Relaxed structures: Na2MoF6

One point defect at a time was put into Na2MoF6: Mo-on-Na antisite; F interstitial; Na interstitial. The perfect cell has 27 atoms. Its lattice was held, and the atoms relaxed.

Na2MoF6 (P-31m), spin-polarized, relaxed in r2SCAN:
{"group": "P-31m", "cell": {"a": 5.406, "c": 4.768}, "sites": [["F", "6k", 0, 0.2949, 0.2586], ["Mo", "1b", 0, 0, 0.5], ["Na", "2c", "1/3", "2/3", 0]]}

A neutral Mo-on-Na antisite in Na2MoF6 (P-31m), 27-atom cell, spin-polarized, relaxed in r2SCAN:
{"group": "R32", "cell": {"a": 9.364, "c": 14.305}, "sites": [["F", "18f", 0.087, 0.5602, 0.7463], ["F", "18f", 0.0885, 0.8651, 0.7489], ["F", "18f", 0.1024, 0.8909, 0.4186], ["Mo", "3b", 0, 0, 0.5], ["Mo", "9d", 0, 0.6601, 0], ["Na", "6c", 0, 0, 0.1568], ["Na", "9e", 0, 0.3495, 0.5]]}

A neutral Mo-on-Na antisite in Na2MoF6 (P-31m), 27-atom cell, spin-polarized, relaxed in PBEsol:
{"group": "R32", "cell": {"a": 9.479, "c": 14.161}, "sites": [["F", "18f", 0.0845, 0.5602, 0.7446], ["F", "18f", 0.0854, 0.8613, 0.7501], ["F", "18f", 0.1002, 0.8914, 0.4181], ["Mo", "3b", 0, 0, 0.5], ["Mo", "9d", 0, 0.6586, 0], ["Na", "6c", 0, 0, 0.1551], ["Na", "9e", 0, 0.3488, 0.5]]}

A neutral F interstitial in Na2MoF6 (P-31m), 27-atom cell, spin-polarized, relaxed in r2SCAN:
28
Lattice="2.7031 -4.6819 -4.7682 -5.4062 0 -4.7682 2.7031 4.6819 -4.7682" pbc="T T T"
Mo -0.2 -0.136 -11.918
F -1.953 -3.452 -10.669
F -1.953 3.179 -10.669
F 0.489 -1.478 -10.649
F 0.489 1.206 -10.649
Na 2.596 1.484 -9.681
Na -2.689 -1.679 -9.434
Na -2.689 1.406 -9.434
Na -0.053 3.02 -9.405
F -1.214 -0.136 -8.675
F 4.497 1.245 -8.366
F 1.471 -0.136 -8.305
F -1.246 4.546 -8.17
F -0.518 -2.016 -7.622
F -0.518 1.744 -7.622
Mo -0.077 -0.136 -7.136
F 3.496 -0.136 -6.283
F 1.02 4.546 -6.053
F -1.642 -0.136 -5.963
F 0.856 -1.309 -5.88
F 0.856 1.037 -5.88
Na -0.107 2.926 -4.912
Na -2.756 1.39 -4.637
F 1.794 3.164 -3.598
F -0.781 -1.495 -3.528
F -0.781 1.223 -3.528
F 1.586 -0.136 -3.379
Mo -0.026 -0.136 -2.325

A neutral F interstitial in Na2MoF6 (P-31m), 27-atom cell, spin-polarized, relaxed in PBEsol:
28
Lattice="2.7362 -4.7393 -4.7202 -5.4724 0 -4.7202 2.7362 4.7393 -4.7202" pbc="T T T"
Mo -0.203 -0.138 -11.822
F -1.995 -3.501 -10.566
F 0.481 -1.501 -10.597
F 0.481 1.225 -10.597
F -1.995 3.226 -10.566
Na 2.623 1.511 -9.597
Na -2.728 -1.676 -9.344
Na -2.728 1.4 -9.344
Na -0.049 3.054 -9.313
F -1.265 -0.138 -8.591
F 1.468 -0.138 -8.251
F 4.581 1.257 -8.285
F -1.251 4.602 -8.073
F -0.498 -2.009 -7.546
F -0.498 1.734 -7.546
Mo -0.077 -0.138 -7.057
F 3.552 -0.138 -6.26
F 1.043 4.602 -5.974
F -1.645 -0.138 -5.868
F 0.864 -1.322 -5.798
F 0.864 1.046 -5.798
Na -0.113 2.953 -4.877
Na -2.786 1.41 -4.593
F 1.845 3.207 -3.565
F -0.786 -1.509 -3.446
F -0.786 1.234 -3.446
F 1.584 -0.138 -3.312
Mo -0.034 -0.138 -2.283

A neutral Na interstitial in Na2MoF6 (P-31m), 27-atom cell, spin-polarized, relaxed in r2SCAN:
{"group": "R32", "cell": {"a": 9.364, "c": 14.305}, "sites": [["F", "18f", 0.0895, 0.5226, 0.0817], ["F", "18f", 0.0998, 0.2302, 0.0799], ["F", "18f", 0.1038, 0.2225, 0.7412], ["Mo", "9d", 0, 0.3273, 0], ["Na", "6c", 0, 0, 0.1583], ["Na", "6c", 0, 0, 0.3579], ["Na", "9e", 0, 0.6701, 0.5]]}

A neutral Na interstitial in Na2MoF6 (P-31m), 27-atom cell, spin-polarized, relaxed in PBEsol:
{"group": "R32", "cell": {"a": 9.479, "c": 14.161}, "sites": [["F", "18f", 0.0894, 0.5234, 0.0817], ["F", "18f", 0.0989, 0.2334, 0.0793], ["F", "18f", 0.0999, 0.2221, 0.7415], ["Mo", "9d", 0, 0.3303, 0], ["Na", "6c", 0, 0, 0.1544], ["Na", "6c", 0, 0, 0.359], ["Na", "9e", 0, 0.6684, 0.5]]}
